Relaxed surfaces of DyHf4Ru5 (P4/mmm)

Miller indices refer to the conventional cell with roughly a = 3.3 Å, c = 16.5 Å. A slab's termination, or an adsorbate's site, needn't be the most stable one. Unless it was free, the lattice is the bulk crystal's, which may come from another functional.

A (001) slab (DyHf4Ru5), relaxed in r2SCAN with the first 4 atoms held:
10
Lattice="3.2507 0 0 0 3.2507 0 0 0 29.9051" pbc="T T F"
Ru 1.625 1.625 12.684
Hf 0 0 14.256
Ru 1.625 1.625 15.876
Hf 0 0 17.497
Dy 0 0 7.742
Ru 1.625 1.625 9.444
Hf 0 0 11.032
Ru 1.625 1.625 19.028
Hf 0 0 20.74
Ru 1.625 1.625 22.044
